Relaxed structures from a DFT study of the etch step HCl(g) → Cl (on 2 Ru) + H (on 3 Ru) (HCl breaking its H-Cl bond) on bare Ru(10-10)

They can include metastable forms and reference structures, such as a clean host or a free molecule. Learned potentials proposed many of the starting structures, and made any amorphous part.

A slab (ClHRu64, net moment 3 μB), relaxed in r2SCAN+rVV10 with the first 32 atoms held:
66
Lattice="10.788 0 0 -5.394 8.5036 0 0 0 25" pbc="T T F"
Ru 0 1.063 6
Ru 2.697 1.063 6
Ru 5.394 1.063 6
Ru 8.091 1.063 6
Ru -2.697 5.315 6
Ru 0 5.315 6
Ru 2.697 5.315 6
Ru 5.394 5.315 6
Ru -1.349 3.189 6.779
Ru 1.349 3.189 6.779
Ru 4.046 3.189 6.779
Ru 6.743 3.189 6.779
Ru -4.045 7.441 6.779
Ru -1.348 7.441 6.779
Ru 1.349 7.441 6.779
Ru 4.046 7.441 6.779
Ru 1.349 1.063 8.336
Ru 4.045 1.063 8.336
Ru 6.743 1.063 8.336
Ru 9.44 1.063 8.336
Ru -1.349 5.315 8.336
Ru 1.349 5.315 8.336
Ru 4.046 5.315 8.336
Ru 6.743 5.315 8.336
Ru 0 3.189 9.114
Ru 2.697 3.189 9.114
Ru 5.394 3.189 9.114
Ru 8.091 3.189 9.114
Ru -2.697 7.441 9.114
Ru 0 7.441 9.114
Ru 2.697 7.441 9.114
Ru 5.394 7.441 9.114
Ru 0.001 1.062 10.7
Ru 2.696 1.071 10.697
Ru 5.394 1.07 10.698
Ru 8.09 1.064 10.697
Ru -2.704 5.315 10.704
Ru 0.002 5.313 10.699
Ru 2.704 5.307 10.706
Ru 5.395 5.303 10.706
Ru -1.348 3.189 11.479
Ru 1.338 3.188 11.461
Ru 4.043 3.187 11.487
Ru 6.753 3.188 11.469
Ru -4.045 7.443 11.479
Ru -1.347 7.436 11.461
Ru 1.347 7.441 11.468
Ru 4.046 7.445 11.474
Ru 4.044 1.041 12.987
Ru 1.362 1.089 13.006
Ru 6.737 1.079 13.005
Ru 9.435 1.068 13.009
Ru -1.349 5.318 13.011
Ru 1.356 5.296 13.008
Ru 4.026 5.33 12.999
Ru 6.757 5.293 13.019
Ru 5.373 3.148 13.743
Ru -0.026 3.195 13.699
Ru 2.712 3.188 13.749
Ru 8.123 3.186 13.705
Ru -2.685 7.448 13.677
Ru 0.004 7.434 13.68
Ru 2.677 7.453 13.679
Ru 5.398 7.479 13.681
H 5.419 5.8 14.331
Cl 4.032 3.169 15.739

A slab (ClHRu64, net moment 3.2 μB), relaxed in r2SCAN+rVV10 with the first 32 atoms held:
66
Lattice="10.788 0 0 -5.394 8.5036 0 0 0 25" pbc="T T F"
Ru 0 1.063 6
Ru 2.697 1.063 6
Ru 5.394 1.063 6
Ru 8.091 1.063 6
Ru -2.697 5.315 6
Ru 0 5.315 6
Ru 2.697 5.315 6
Ru 5.394 5.315 6
Ru -1.349 3.189 6.779
Ru 1.349 3.189 6.779
Ru 4.046 3.189 6.779
Ru 6.743 3.189 6.779
Ru -4.045 7.441 6.779
Ru -1.348 7.441 6.779
Ru 1.349 7.441 6.779
Ru 4.046 7.441 6.779
Ru 1.349 1.063 8.336
Ru 4.045 1.063 8.336
Ru 6.743 1.063 8.336
Ru 9.44 1.063 8.336
Ru -1.349 5.315 8.336
Ru 1.349 5.315 8.336
Ru 4.046 5.315 8.336
Ru 6.743 5.315 8.336
Ru 0 3.189 9.114
Ru 2.697 3.189 9.114
Ru 5.394 3.189 9.114
Ru 8.091 3.189 9.114
Ru -2.697 7.441 9.114
Ru 0 7.441 9.114
Ru 2.697 7.441 9.114
Ru 5.394 7.441 9.114
Ru 0.001 1.06 10.698
Ru 2.697 1.072 10.7
Ru 5.394 1.072 10.699
Ru 8.09 1.06 10.699
Ru -2.702 5.315 10.703
Ru 0.006 5.315 10.702
Ru 2.697 5.307 10.701
Ru 5.394 5.308 10.701
Ru -1.347 3.187 11.48
Ru 1.337 3.188 11.464
Ru 4.047 3.192 11.491
Ru 6.75 3.188 11.467
Ru -4.039 7.443 11.461
Ru -1.346 7.438 11.465
Ru 1.339 7.443 11.461
Ru 4.047 7.443 11.476
Ru 4.046 1.04 12.989
Ru 1.358 1.074 13.005
Ru 6.732 1.074 13.005
Ru 9.44 1.065 13.008
Ru -1.348 5.316 13.01
Ru 1.351 5.3 13.005
Ru 4.046 5.326 12.997
Ru 6.741 5.301 13.006
Ru -0.026 3.19 13.698
Ru 2.71 3.183 13.747
Ru 5.38 3.183 13.745
Ru 8.116 3.191 13.696
Ru -2.697 7.433 13.68
Ru 0.001 7.431 13.682
Ru 2.7 7.465 13.705
Ru 5.395 7.462 13.706
H 4.038 6.553 14.609
Cl 4.041 3.217 15.734
